Relaxed structures from a DFT study of an adlayer of OH on Co/Si-terminated CoSi2(110)

They can include metastable forms and reference structures, such as a clean host or a free molecule. Learned potentials proposed many of the starting structures, and made any amorphous part.

A slab (Co30H6O6Si60), relaxed in rev-vdW-DF2 with the first 54 atoms held:
102
Lattice="11.3475 0 0 -3.7825 10.6985 0 0 0 25" pbc="T T F"
Co 0 0 6
Si 6.935 0.446 6
Si 9.456 1.337 6
Co 5.043 1.783 6
Si 0.63 2.229 6
Si 3.152 3.12 6
Co -1.261 3.566 6
Si 5.674 4.012 6
Si 8.195 4.904 6
Co 3.783 5.349 6
Si -0.63 5.795 6
Si 1.891 6.687 6
Co -2.522 7.132 6
Si 4.413 7.578 6
Si 6.935 8.47 6
Co 2.522 8.915 6
Si -1.891 9.361 6
Si 0.63 10.253 6
Si 1.261 0.446 7.891
Co 8.195 0.892 7.891
Si 3.783 1.337 7.891
Si 6.304 2.229 7.891
Co 1.891 2.675 7.891
Si 8.826 3.12 7.891
Si 0 4.012 7.891
Co 6.935 4.458 7.891
Si 2.522 4.904 7.891
Si 5.043 5.795 7.891
Co 0.63 6.241 7.891
Si 7.565 6.687 7.891
Si -1.261 7.578 7.891
Co 5.674 8.024 7.891
Si 1.261 8.47 7.891
Si 3.782 9.361 7.891
Co -0.63 9.807 7.891
Si 6.304 10.253 7.891
Co 0 0 9.783
Si 6.935 0.446 9.783
Si 9.456 1.337 9.783
Co 5.043 1.783 9.783
Si 0.63 2.229 9.783
Si 3.152 3.12 9.783
Co -1.261 3.566 9.783
Si 5.674 4.012 9.783
Si 8.195 4.904 9.783
Co 3.783 5.349 9.783
Si -0.63 5.795 9.783
Si 1.891 6.687 9.783
Co -2.522 7.132 9.783
Si 4.413 7.578 9.783
Si 6.935 8.47 9.783
Co 2.522 8.915 9.783
Si -1.891 9.361 9.783
Si 0.63 10.253 9.783
Si 1.257 0.461 11.606
Co 8.209 0.909 11.647
Si 0.011 3.999 11.643
Si 5.033 5.835 11.647
Co 0.623 6.244 11.635
Si 3.822 9.352 11.637
Si 6.285 10.29 11.637
Si 3.793 1.329 11.684
Si 6.291 2.215 11.687
Co 1.877 2.685 11.728
Si 8.858 3.121 11.69
Co 6.911 4.428 11.741
Si 2.523 4.911 11.676
Si 7.598 6.672 11.698
Si -1.307 7.569 11.714
Co 5.744 8.032 11.714
Si 1.25 8.474 11.659
Co -0.679 9.77 11.749
Si 6.93 0.411 13.441
Si -0.659 5.816 13.404
Co -0.003 0.012 13.498
Si 9.516 1.381 13.507
Si 3.217 3.169 13.504
Si 5.613 4.098 13.539
Si 8.293 4.851 13.454
Co 3.784 5.381 13.539
Si 1.923 6.734 13.464
Si 4.335 7.582 13.5
Co 2.533 8.935 13.471
Si 0.7 10.287 13.485
Co 5.044 1.74 13.564
Si 0.713 2.104 13.601
Co -1.205 3.639 13.563
Si 6.822 8.631 13.594
Si -1.959 9.469 13.565
Co 8.822 7.016 13.681
O 8.085 1.038 14.734
O 0.51 6.367 14.727
O 6.042 3.068 14.935
O 0.276 3.158 14.93
O 7.229 7.526 14.901
O -1.501 8.424 14.93
H 6.57 6.803 15.005
H 7.716 1.859 15.146
H 0.909 3.892 15.09
H 0.16 7.172 15.184
H 5.433 3.251 15.679
H -2.106 8.575 15.685

A slab (Co30H6O6Si60), relaxed in rev-vdW-DF2 with the first 54 atoms held:
102
Lattice="11.3475 0 0 -3.7825 10.6985 0 0 0 25" pbc="T T F"
Co 0 0 6
Si 6.935 0.446 6
Si 9.456 1.337 6
Co 5.043 1.783 6
Si 0.63 2.229 6
Si 3.152 3.12 6
Co -1.261 3.566 6
Si 5.674 4.012 6
Si 8.195 4.904 6
Co 3.783 5.349 6
Si -0.63 5.795 6
Si 1.891 6.687 6
Co -2.522 7.132 6
Si 4.413 7.578 6
Si 6.935 8.47 6
Co 2.522 8.915 6
Si -1.891 9.361 6
Si 0.63 10.253 6
Si 1.261 0.446 7.891
Co 8.195 0.892 7.891
Si 3.783 1.337 7.891
Si 6.304 2.229 7.891
Co 1.891 2.675 7.891
Si 8.826 3.12 7.891
Si 0 4.012 7.891
Co 6.935 4.458 7.891
Si 2.522 4.904 7.891
Si 5.043 5.795 7.891
Co 0.63 6.241 7.891
Si 7.565 6.687 7.891
Si -1.261 7.578 7.891
Co 5.674 8.024 7.891
Si 1.261 8.47 7.891
Si 3.782 9.361 7.891
Co -0.63 9.807 7.891
Si 6.304 10.253 7.891
Co 0 0 9.783
Si 6.935 0.446 9.783
Si 9.456 1.337 9.783
Co 5.043 1.783 9.783
Si 0.63 2.229 9.783
Si 3.152 3.12 9.783
Co -1.261 3.566 9.783
Si 5.674 4.012 9.783
Si 8.195 4.904 9.783
Co 3.783 5.349 9.783
Si -0.63 5.795 9.783
Si 1.891 6.687 9.783
Co -2.522 7.132 9.783
Si 4.413 7.578 9.783
Si 6.935 8.47 9.783
Co 2.522 8.915 9.783
Si -1.891 9.361 9.783
Si 0.63 10.253 9.783
Si 1.262 0.439 11.623
Co 8.199 0.924 11.605
Co 6.931 4.442 11.62
Si 2.504 4.941 11.645
Si 5.078 5.761 11.628
Si 6.275 10.306 11.643
Si 3.804 1.332 11.685
Si 6.276 2.228 11.705
Si 8.85 3.132 11.695
Si -0.003 4 11.67
Co 0.635 6.259 11.655
Si 7.591 6.663 11.692
Si -1.309 7.552 11.716
Si 1.293 8.484 11.7
Si 3.785 9.381 11.658
Co -0.673 9.754 11.748
Co 1.897 2.678 11.784
Co 5.694 8.03 11.768
Si -0.671 5.774 13.399
Si 0.723 10.247 13.433
Si 7.007 0.567 13.496
Si 0.542 2.145 13.494
Si 3.237 3.223 13.486
Si 8.13 4.782 13.503
Co 3.806 5.38 13.483
Si 1.946 6.74 13.503
Si 4.369 7.526 13.49
Si 6.992 8.543 13.486
Co 7.559 10.688 13.509
Si 9.444 1.3 13.578
Co 5.089 1.738 13.628
Co 10.046 3.622 13.598
Si 5.69 4.057 13.586
Co 2.561 9.034 13.586
Si -1.939 9.462 13.585
Co 8.806 6.954 13.696
O 0.513 6.317 14.721
O 3.466 2.286 14.934
O 0.272 3.097 14.932
O 7.205 7.534 14.911
O -1.486 8.367 14.92
O 4.126 8.478 14.931
H 2.864 1.516 15.035
H 6.576 6.786 15.027
H 4.715 9.259 15.037
H 0.877 3.849 15.099
H 0.15 7.097 15.209
H -2.084 8.506 15.684

A slab (Co30H8O8Si60), relaxed in rev-vdW-DF2 with the first 54 atoms held:
106
Lattice="11.3475 0 0 -3.7825 10.6985 0 0 0 25" pbc="T T F"
Co 0 0 6
Si 6.935 0.446 6
Si 9.456 1.337 6
Co 5.043 1.783 6
Si 0.63 2.229 6
Si 3.152 3.12 6
Co -1.261 3.566 6
Si 5.674 4.012 6
Si 8.195 4.904 6
Co 3.783 5.349 6
Si -0.63 5.795 6
Si 1.891 6.687 6
Co -2.522 7.132 6
Si 4.413 7.578 6
Si 6.935 8.47 6
Co 2.522 8.915 6
Si -1.891 9.361 6
Si 0.63 10.253 6
Si 1.261 0.446 7.891
Co 8.195 0.892 7.891
Si 3.783 1.337 7.891
Si 6.304 2.229 7.891
Co 1.891 2.675 7.891
Si 8.826 3.12 7.891
Si 0 4.012 7.891
Co 6.935 4.458 7.891
Si 2.522 4.904 7.891
Si 5.043 5.795 7.891
Co 0.63 6.241 7.891
Si 7.565 6.687 7.891
Si -1.261 7.578 7.891
Co 5.674 8.024 7.891
Si 1.261 8.47 7.891
Si 3.782 9.361 7.891
Co -0.63 9.807 7.891
Si 6.304 10.253 7.891
Co 0 0 9.783
Si 6.935 0.446 9.783
Si 9.456 1.337 9.783
Co 5.043 1.783 9.783
Si 0.63 2.229 9.783
Si 3.152 3.12 9.783
Co -1.261 3.566 9.783
Si 5.674 4.012 9.783
Si 8.195 4.904 9.783
Co 3.783 5.349 9.783
Si -0.63 5.795 9.783
Si 1.891 6.687 9.783
Co -2.522 7.132 9.783
Si 4.413 7.578 9.783
Si 6.935 8.47 9.783
Co 2.522 8.915 9.783
Si -1.891 9.361 9.783
Si 0.63 10.253 9.783
Si 1.268 0.409 11.634
Co 8.193 0.891 11.637
Si 3.782 1.374 11.639
Si 2.501 4.937 11.638
Si 5.051 5.758 11.634
Co 0.628 6.24 11.637
Si 7.565 6.723 11.639
Si 6.283 10.286 11.638
Si 6.316 2.19 11.652
Co 1.886 2.675 11.749
Si 8.857 3.106 11.693
Si -0.033 4.025 11.694
Si -1.248 7.54 11.652
Co 5.669 8.024 11.749
Si 1.292 8.455 11.693
Si 3.749 9.375 11.694
Co -0.62 9.805 11.749
Co 6.946 4.456 11.75
Si 0.496 2.194 13.393
Si 5.595 3.968 13.446
Si 8.321 4.935 13.411
Si 4.278 7.543 13.393
Si -1.97 9.318 13.445
Si 0.755 10.283 13.411
Co 11.304 0.018 13.513
Si 6.945 0.519 13.54
Si 9.439 1.26 13.537
Si 3.21 3.163 13.47
Co 3.739 5.367 13.513
Si -0.62 5.869 13.54
Si 1.874 6.609 13.537
Si 6.992 8.513 13.47
Co 5.075 1.758 13.553
Co 10.085 3.562 13.623
Co -2.489 7.108 13.553
Co 2.519 8.91 13.623
O 5.524 5.066 14.846
O -2.043 10.414 14.846
O 3.435 2.178 14.892
O 0.358 2.96 14.942
O 8.477 4.119 14.934
O 7.218 7.529 14.893
O 4.14 8.308 14.942
O 0.909 9.465 14.933
H 2.844 1.395 15.007
H 7.907 3.326 15.045
H 6.628 6.746 15.008
H 0.34 8.672 15.043
H 0.938 3.738 15.088
H 4.72 9.086 15.088
H 5.219 4.64 15.67
H -2.349 9.987 15.67

A slab (Co30H8O8Si60), relaxed in rev-vdW-DF2 with the first 54 atoms held:
106
Lattice="11.3475 0 0 -3.7825 10.6985 0 0 0 25" pbc="T T F"
Co 0 0 6
Si 6.935 0.446 6
Si 9.456 1.337 6
Co 5.043 1.783 6
Si 0.63 2.229 6
Si 3.152 3.12 6
Co -1.261 3.566 6
Si 5.674 4.012 6
Si 8.195 4.904 6
Co 3.783 5.349 6
Si -0.63 5.795 6
Si 1.891 6.687 6
Co -2.522 7.132 6
Si 4.413 7.578 6
Si 6.935 8.47 6
Co 2.522 8.915 6
Si -1.891 9.361 6
Si 0.63 10.253 6
Si 1.261 0.446 7.891
Co 8.195 0.892 7.891
Si 3.783 1.337 7.891
Si 6.304 2.229 7.891
Co 1.891 2.675 7.891
Si 8.826 3.12 7.891
Si 0 4.012 7.891
Co 6.935 4.458 7.891
Si 2.522 4.904 7.891
Si 5.043 5.795 7.891
Co 0.63 6.241 7.891
Si 7.565 6.687 7.891
Si -1.261 7.578 7.891
Co 5.674 8.024 7.891
Si 1.261 8.47 7.891
Si 3.782 9.361 7.891
Co -0.63 9.807 7.891
Si 6.304 10.253 7.891
Co 0 0 9.783
Si 6.935 0.446 9.783
Si 9.456 1.337 9.783
Co 5.043 1.783 9.783
Si 0.63 2.229 9.783
Si 3.152 3.12 9.783
Co -1.261 3.566 9.783
Si 5.674 4.012 9.783
Si 8.195 4.904 9.783
Co 3.783 5.349 9.783
Si -0.63 5.795 9.783
Si 1.891 6.687 9.783
Co -2.522 7.132 9.783
Si 4.413 7.578 9.783
Si 6.935 8.47 9.783
Co 2.522 8.915 9.783
Si -1.891 9.361 9.783
Si 0.63 10.253 9.783
Si 1.281 0.412 11.629
Si 2.459 4.926 11.583
Co 0.593 6.241 11.599
Si 7.56 6.718 11.641
Si 6.297 10.277 11.629
Co 8.172 0.887 11.725
Si 3.802 1.38 11.662
Si 6.298 2.219 11.685
Si 8.85 3.121 11.684
Si -0.024 4.012 11.689
Si 5.021 5.79 11.666
Si -1.268 7.548 11.657
Co 5.693 8.029 11.717
Si 1.274 8.446 11.667
Si 3.771 9.324 11.661
Co 1.918 2.673 11.75
Co 6.934 4.459 11.793
Co -0.611 9.807 11.757
Si 0.546 2.2 13.396
Si 8.334 4.925 13.437
Co 3.609 5.36 13.436
Si 4.273 7.544 13.412
Si -1.98 9.302 13.437
Si 0.737 10.29 13.423
Co 11.337 0.014 13.514
Si 6.936 0.36 13.505
Si 9.55 1.283 13.462
Si 3.231 3.167 13.502
Si 5.527 4.118 13.53
Si -0.626 5.886 13.53
Si 1.799 6.635 13.519
Si 6.911 8.531 13.534
Co 5.079 1.77 13.566
Co -1.234 3.549 13.607
Co 8.832 7.108 13.555
Co 2.504 8.854 13.608
O -2.04 10.391 14.85
O 6.788 1.458 14.895
O 3.443 2.196 14.936
O 0.397 2.963 14.944
O 8.6 4.068 14.915
O 7.246 7.497 14.903
O 0.903 9.444 14.942
H 2.853 1.413 15.044
H 6.681 6.699 15.045
H 7.95 3.359 15.118
H 0.967 3.75 15.081
O 5.987 4.665 15.104
H 0.319 8.662 15.058
H 6.484 1.002 15.704
H 5.243 4.595 15.733
H -2.377 9.962 15.66

A slab (Co30H8O8Si60), relaxed in rev-vdW-DF2 with the first 54 atoms held:
106
Lattice="11.3475 0 0 -3.7825 10.6985 0 0 0 25" pbc="T T F"
Co 0 0 6
Si 6.935 0.446 6
Si 9.456 1.337 6
Co 5.043 1.783 6
Si 0.63 2.229 6
Si 3.152 3.12 6
Co -1.261 3.566 6
Si 5.674 4.012 6
Si 8.195 4.904 6
Co 3.783 5.349 6
Si -0.63 5.795 6
Si 1.891 6.687 6
Co -2.522 7.132 6
Si 4.413 7.578 6
Si 6.935 8.47 6
Co 2.522 8.915 6
Si -1.891 9.361 6
Si 0.63 10.253 6
Si 1.261 0.446 7.891
Co 8.195 0.892 7.891
Si 3.783 1.337 7.891
Si 6.304 2.229 7.891
Co 1.891 2.675 7.891
Si 8.826 3.12 7.891
Si 0 4.012 7.891
Co 6.935 4.458 7.891
Si 2.522 4.904 7.891
Si 5.043 5.795 7.891
Co 0.63 6.241 7.891
Si 7.565 6.687 7.891
Si -1.261 7.578 7.891
Co 5.674 8.024 7.891
Si 1.261 8.47 7.891
Si 3.782 9.361 7.891
Co -0.63 9.807 7.891
Si 6.304 10.253 7.891
Co 0 0 9.783
Si 6.935 0.446 9.783
Si 9.456 1.337 9.783
Co 5.043 1.783 9.783
Si 0.63 2.229 9.783
Si 3.152 3.12 9.783
Co -1.261 3.566 9.783
Si 5.674 4.012 9.783
Si 8.195 4.904 9.783
Co 3.783 5.349 9.783
Si -0.63 5.795 9.783
Si 1.891 6.687 9.783
Co -2.522 7.132 9.783
Si 4.413 7.578 9.783
Si 6.935 8.47 9.783
Co 2.522 8.915 9.783
Si -1.891 9.361 9.783
Si 0.63 10.253 9.783
Si 1.286 0.434 11.6
Si 2.512 4.937 11.638
Si 5.062 5.824 11.64
Co 0.609 6.221 11.635
Si 3.814 9.34 11.63
Si 6.31 10.275 11.618
Si 3.798 1.331 11.689
Si 6.276 2.225 11.708
Si 8.856 3.133 11.69
Si -0.011 3.993 11.669
Co 6.936 4.458 11.652
Si 7.594 6.691 11.694
Si -1.305 7.564 11.703
Co 5.744 8.038 11.713
Si 1.24 8.454 11.654
Co -0.673 9.751 11.707
Co 8.207 0.935 11.802
Co 1.894 2.69 11.753
Si 8.225 4.869 13.426
Si -0.673 5.8 13.402
Si 1.935 6.71 13.446
Si 6.867 0.365 13.488
Si 9.581 1.248 13.533
Si 0.605 2.144 13.464
Si 3.215 3.223 13.487
Si 5.617 4.037 13.463
Co 3.802 5.386 13.484
Si 4.33 7.595 13.482
Co 2.516 8.914 13.475
Si 0.665 10.211 13.515
Co -3.718 10.686 13.498
Co 5.012 1.79 13.588
Co -1.26 3.669 13.645
Si 6.863 8.62 13.581
Co 8.811 6.989 13.671
Si -1.768 9.684 13.759
O 7.023 4.282 14.725
O 0.521 6.308 14.716
O 6.562 1.328 14.94
O 9.149 2.253 14.92
O 0.36 3.149 14.892
O 7.244 7.505 14.9
O -1.535 8.319 14.903
H 2.849 1.477 15.002
O 3.404 2.292 14.951
H 6.57 6.805 15.04
H 7.313 3.433 15.148
H 0.992 3.881 15.052
H 0.18 7.102 15.197
H 6.194 0.759 15.646
H 9.811 2.152 15.635
H -2.164 8.425 15.647

A slab (Co30H8O8Si60), relaxed in rev-vdW-DF2 with the first 54 atoms held:
106
Lattice="11.3475 0 0 -3.7825 10.6985 0 0 0 25" pbc="T T F"
Co 0 0 6
Si 6.935 0.446 6
Si 9.456 1.337 6
Co 5.043 1.783 6
Si 0.63 2.229 6
Si 3.152 3.12 6
Co -1.261 3.566 6
Si 5.674 4.012 6
Si 8.195 4.904 6
Co 3.783 5.349 6
Si -0.63 5.795 6
Si 1.891 6.687 6
Co -2.522 7.132 6
Si 4.413 7.578 6
Si 6.935 8.47 6
Co 2.522 8.915 6
Si -1.891 9.361 6
Si 0.63 10.253 6
Si 1.261 0.446 7.891
Co 8.195 0.892 7.891
Si 3.783 1.337 7.891
Si 6.304 2.229 7.891
Co 1.891 2.675 7.891
Si 8.826 3.12 7.891
Si 0 4.012 7.891
Co 6.935 4.458 7.891
Si 2.522 4.904 7.891
Si 5.043 5.795 7.891
Co 0.63 6.241 7.891
Si 7.565 6.687 7.891
Si -1.261 7.578 7.891
Co 5.674 8.024 7.891
Si 1.261 8.47 7.891
Si 3.782 9.361 7.891
Co -0.63 9.807 7.891
Si 6.304 10.253 7.891
Co 0 0 9.783
Si 6.935 0.446 9.783
Si 9.456 1.337 9.783
Co 5.043 1.783 9.783
Si 0.63 2.229 9.783
Si 3.152 3.12 9.783
Co -1.261 3.566 9.783
Si 5.674 4.012 9.783
Si 8.195 4.904 9.783
Co 3.783 5.349 9.783
Si -0.63 5.795 9.783
Si 1.891 6.687 9.783
Co -2.522 7.132 9.783
Si 4.413 7.578 9.783
Si 6.935 8.47 9.783
Co 2.522 8.915 9.783
Si -1.891 9.361 9.783
Si 0.63 10.253 9.783
Si 1.266 0.452 11.607
Co 8.196 0.91 11.644
Si 0.017 4.001 11.642
Si 2.506 4.949 11.638
Si 5.048 5.801 11.607
Co 0.631 6.259 11.643
Si 3.8 9.35 11.642
Si 6.288 10.298 11.638
Si 3.808 1.324 11.692
Si 6.261 2.22 11.706
Si 8.843 3.128 11.679
Co 6.894 4.416 11.735
Si 7.59 6.673 11.692
Si -1.304 7.569 11.706
Si 1.278 8.477 11.68
Co -0.671 9.765 11.735
Co 1.918 2.689 11.777
Co 5.701 8.038 11.777
Si 6.904 0.452 13.388
Si -0.661 5.801 13.388
Co 0.018 0.018 13.496
Si 9.511 1.359 13.494
Si 0.585 2.157 13.505
Si 3.188 3.244 13.513
Si 8.252 4.86 13.462
Co 3.8 5.368 13.496
Si 1.946 6.709 13.493
Si 4.367 7.507 13.505
Si 6.971 8.593 13.513
Si 0.686 10.21 13.463
Co -1.25 3.635 13.551
Si 5.653 4.158 13.608
Co 2.533 8.984 13.552
Si -1.912 9.507 13.608
Co 5.043 1.667 13.673
Co 8.826 7.016 13.673
O 8.06 0.964 14.726
O 0.495 6.312 14.725
O 3.427 2.195 14.908
O 6.066 3.021 14.933
O 0.289 3.139 14.925
O 7.209 7.543 14.908
O -1.499 8.37 14.933
O 4.071 8.488 14.925
H 2.794 1.443 14.979
H 6.576 6.791 14.978
H 0.89 3.903 15.069
H 4.672 9.252 15.07
H 7.709 1.758 15.199
H 0.144 7.106 15.2
H 5.452 3.157 15.684
H -2.113 8.506 15.685

A slab (Co30H10O10Si60), relaxed in rev-vdW-DF2 with the first 54 atoms held:
110
Lattice="11.3475 0 0 -3.7825 10.6985 0 0 0 25" pbc="T T F"
Co 0 0 6
Si 6.935 0.446 6
Si 9.456 1.337 6
Co 5.043 1.783 6
Si 0.63 2.229 6
Si 3.152 3.12 6
Co -1.261 3.566 6
Si 5.674 4.012 6
Si 8.195 4.904 6
Co 3.783 5.349 6
Si -0.63 5.795 6
Si 1.891 6.687 6
Co -2.522 7.132 6
Si 4.413 7.578 6
Si 6.935 8.47 6
Co 2.522 8.915 6
Si -1.891 9.361 6
Si 0.63 10.253 6
Si 1.261 0.446 7.891
Co 8.195 0.892 7.891
Si 3.783 1.337 7.891
Si 6.304 2.229 7.891
Co 1.891 2.675 7.891
Si 8.826 3.12 7.891
Si 0 4.012 7.891
Co 6.935 4.458 7.891
Si 2.522 4.904 7.891
Si 5.043 5.795 7.891
Co 0.63 6.241 7.891
Si 7.565 6.687 7.891
Si -1.261 7.578 7.891
Co 5.674 8.024 7.891
Si 1.261 8.47 7.891
Si 3.782 9.361 7.891
Co -0.63 9.807 7.891
Si 6.304 10.253 7.891
Co 0 0 9.783
Si 6.935 0.446 9.783
Si 9.456 1.337 9.783
Co 5.043 1.783 9.783
Si 0.63 2.229 9.783
Si 3.152 3.12 9.783
Co -1.261 3.566 9.783
Si 5.674 4.012 9.783
Si 8.195 4.904 9.783
Co 3.783 5.349 9.783
Si -0.63 5.795 9.783
Si 1.891 6.687 9.783
Co -2.522 7.132 9.783
Si 4.413 7.578 9.783
Si 6.935 8.47 9.783
Co 2.522 8.915 9.783
Si -1.891 9.361 9.783
Si 0.63 10.253 9.783
Si 8.821 3.154 11.623
Si 0.006 3.96 11.647
Si 2.464 4.857 11.552
Si 7.534 6.685 11.572
Si 1.232 8.422 11.614
Si 3.792 9.366 11.634
Si 6.319 10.264 11.648
Si 1.242 0.402 11.67
Si 3.809 1.34 11.682
Si 6.242 2.276 11.711
Co 1.893 2.596 11.702
Si 4.997 5.825 11.661
Co 0.645 6.194 11.676
Si -1.266 7.51 11.678
Co 8.18 0.932 11.768
Co 6.914 4.487 11.796
Co 5.685 8.045 11.751
Co -0.628 9.795 11.806
Si 6.768 0.503 13.428
Si 9.621 1.271 13.431
Co 3.513 5.505 13.387
Si -0.684 5.673 13.437
Co 2.407 9.055 13.422
Si 3.122 3.337 13.451
Co -1.183 3.414 13.503
Si 5.461 4.221 13.512
Si 8.326 4.73 13.514
Co 8.743 6.879 13.461
Si 4.237 7.674 13.462
Si 7.043 8.423 13.457
Si -1.944 9.127 13.496
Co 4.905 2.011 13.644
Si 0.651 2.222 13.556
Si 1.76 6.907 13.622
Si 0.625 10.287 13.577
Co -3.699 10.538 13.571
O 0.31 6.525 14.75
O 7.291 7.365 14.82
O 9.758 0.333 14.883
O 3.981 0.618 14.9
O 1.24 1.157 14.877
O 6.757 1.52 14.872
O 8.564 3.789 14.93
H 3.011 0.8 15.02
O 5.909 4.893 15.047
H 6.671 6.607 14.987
O 4.628 8.417 14.992
H 5.406 10.228 14.983
H 7.935 3.037 15.055
H -0.181 7.35 15.059
O -1.291 8.739 15.076
H 6.377 1.07 15.653
H 0.685 1.247 15.678
H 5.185 4.804 15.696
H 3.97 8.196 15.679
H -2.013 8.602 15.721

A slab (Co30H10O10Si60), relaxed in rev-vdW-DF2 with the first 54 atoms held:
110
Lattice="11.3475 0 0 -3.7825 10.6985 0 0 0 25" pbc="T T F"
Co 0 0 6
Si 6.935 0.446 6
Si 9.456 1.337 6
Co 5.043 1.783 6
Si 0.63 2.229 6
Si 3.152 3.12 6
Co -1.261 3.566 6
Si 5.674 4.012 6
Si 8.195 4.904 6
Co 3.783 5.349 6
Si -0.63 5.795 6
Si 1.891 6.687 6
Co -2.522 7.132 6
Si 4.413 7.578 6
Si 6.935 8.47 6
Co 2.522 8.915 6
Si -1.891 9.361 6
Si 0.63 10.253 6
Si 1.261 0.446 7.891
Co 8.195 0.892 7.891
Si 3.783 1.337 7.891
Si 6.304 2.229 7.891
Co 1.891 2.675 7.891
Si 8.826 3.12 7.891
Si 0 4.012 7.891
Co 6.935 4.458 7.891
Si 2.522 4.904 7.891
Si 5.043 5.795 7.891
Co 0.63 6.241 7.891
Si 7.565 6.687 7.891
Si -1.261 7.578 7.891
Co 5.674 8.024 7.891
Si 1.261 8.47 7.891
Si 3.782 9.361 7.891
Co -0.63 9.807 7.891
Si 6.304 10.253 7.891
Co 0 0 9.783
Si 6.935 0.446 9.783
Si 9.456 1.337 9.783
Co 5.043 1.783 9.783
Si 0.63 2.229 9.783
Si 3.152 3.12 9.783
Co -1.261 3.566 9.783
Si 5.674 4.012 9.783
Si 8.195 4.904 9.783
Co 3.783 5.349 9.783
Si -0.63 5.795 9.783
Si 1.891 6.687 9.783
Co -2.522 7.132 9.783
Si 4.413 7.578 9.783
Si 6.935 8.47 9.783
Co 2.522 8.915 9.783
Si -1.891 9.361 9.783
Si 0.63 10.253 9.783
Si 5.168 5.891 11.443
Si 6.346 2.294 11.55
Si 1.184 8.467 11.531
Si 6.141 10.246 11.524
Si 0.134 4.036 11.59
Co 5.681 8.052 11.647
Si 1.263 0.465 11.681
Si 3.819 1.28 11.673
Si 8.78 3.109 11.664
Co 6.897 4.513 11.716
Si 2.613 4.825 11.692
Si 7.596 6.754 11.691
Si -1.24 7.504 11.672
Si 3.711 9.228 11.717
Co 1.987 2.632 11.848
Co -0.671 9.772 11.787
Co 0.796 6.268 11.942
Co 8.01 0.812 11.973
Co 4.287 5.123 13.233
Co -1.167 3.686 13.334
Co 7.298 10.67 13.276
Co 5.402 1.464 13.36
Si 8.3 4.974 13.448
Si 4.38 7.42 13.435
Co 2.334 8.388 13.4
Si 9.454 1.523 13.547
Si 0.497 2.158 13.545
Si 6.918 8.441 13.536
Si -2.127 9.441 13.511
Si 0.728 10.109 13.501
Si 3.555 2.942 13.62
Si 5.933 3.62 13.638
Si -0.601 5.779 13.631
Co -2.52 7.214 13.556
Si 2.319 6.154 13.769
Si 3.168 10.525 13.773
O 5.484 8.061 14.74
O 7.315 4.066 14.763
O 0.786 8.903 14.816
O -0.965 6.819 14.947
H -0.315 7.571 15.023
H 7.837 3.295 15.149
H 5.046 8.879 15.145
O -1.806 10.092 15.091
O 0.827 1.864 15.222
O 8.964 1.921 15.208
O 3.114 3.04 15.238
O 1.808 5.574 15.246
H 1.187 0.941 15.346
O 3.906 10.228 15.29
H 2.243 2.589 15.445
H 2.288 4.747 15.499
H 8.11 0.354 15.637
H 1.223 9.235 15.626
H 9.776 2.086 15.734
H -2.005 9.444 15.792

A slab (Co30H10O10Si60), relaxed in rev-vdW-DF2 with the first 54 atoms held:
110
Lattice="11.3475 0 0 -3.7825 10.6985 0 0 0 25" pbc="T T F"
Co 0 0 6
Si 6.935 0.446 6
Si 9.456 1.337 6
Co 5.043 1.783 6
Si 0.63 2.229 6
Si 3.152 3.12 6
Co -1.261 3.566 6
Si 5.674 4.012 6
Si 8.195 4.904 6
Co 3.783 5.349 6
Si -0.63 5.795 6
Si 1.891 6.687 6
Co -2.522 7.132 6
Si 4.413 7.578 6
Si 6.935 8.47 6
Co 2.522 8.915 6
Si -1.891 9.361 6
Si 0.63 10.253 6
Si 1.261 0.446 7.891
Co 8.195 0.892 7.891
Si 3.783 1.337 7.891
Si 6.304 2.229 7.891
Co 1.891 2.675 7.891
Si 8.826 3.12 7.891
Si 0 4.012 7.891
Co 6.935 4.458 7.891
Si 2.522 4.904 7.891
Si 5.043 5.795 7.891
Co 0.63 6.241 7.891
Si 7.565 6.687 7.891
Si -1.261 7.578 7.891
Co 5.674 8.024 7.891
Si 1.261 8.47 7.891
Si 3.782 9.361 7.891
Co -0.63 9.807 7.891
Si 6.304 10.253 7.891
Co 0 0 9.783
Si 6.935 0.446 9.783
Si 9.456 1.337 9.783
Co 5.043 1.783 9.783
Si 0.63 2.229 9.783
Si 3.152 3.12 9.783
Co -1.261 3.566 9.783
Si 5.674 4.012 9.783
Si 8.195 4.904 9.783
Co 3.783 5.349 9.783
Si -0.63 5.795 9.783
Si 1.891 6.687 9.783
Co -2.522 7.132 9.783
Si 4.413 7.578 9.783
Si 6.935 8.47 9.783
Co 2.522 8.915 9.783
Si -1.891 9.361 9.783
Si 0.63 10.253 9.783
Si 5.21 5.91 11.425
Si 1.118 8.486 11.51
Si 6.135 10.233 11.477
Si 6.367 2.259 11.555
Si 0.114 4.015 11.601
Si 2.475 4.886 11.569
Co 5.686 8.045 11.64
Si 1.241 0.529 11.722
Si 3.864 1.249 11.729
Si 8.78 3.114 11.672
Co 6.884 4.49 11.707
Si 7.6 6.751 11.696
Si -1.272 7.526 11.661
Si 3.743 9.229 11.676
Co -0.728 9.793 11.829
Co 0.731 6.294 11.938
Co 8.043 0.8 12.027
Co 2.099 2.682 11.981
Co 4.154 4.949 13.038
Co 10.966 0.019 13.268
Co -1.182 3.727 13.35
Co 2.393 8.287 13.26
Co 5.492 1.413 13.387
Si 8.286 4.998 13.449
Si 4.417 7.248 13.41
Si 6.898 8.452 13.526
Si 0.795 10.013 13.513
Si 9.406 1.615 13.629
Si 0.484 2.198 13.603
Si 5.917 3.626 13.626
Co -2.522 7.255 13.557
Si -2.216 9.533 13.579
Si -0.605 5.809 13.672
Si 2.316 6.071 13.734
Si 3.655 2.787 13.807
Si 3.19 10.391 13.775
O 5.515 7.894 14.724
O 7.242 4.116 14.77
O -0.996 6.873 14.952
H -0.379 7.644 15.073
O 0.48 9.209 15.057
O -1.967 10.165 15.141
H 7.747 3.354 15.189
O 1.816 5.54 15.233
H 5.049 8.678 15.157
O 0.788 1.921 15.277
O 8.867 1.922 15.277
O 3.928 10.099 15.288
H 1.115 0.982 15.411
O 3.178 2.893 15.404
H 2.318 4.751 15.545
H -1.082 9.94 15.515
H 8.115 0.227 15.649
H 2.249 2.544 15.556
H 1.244 9.285 15.663
H 9.656 2.12 15.826
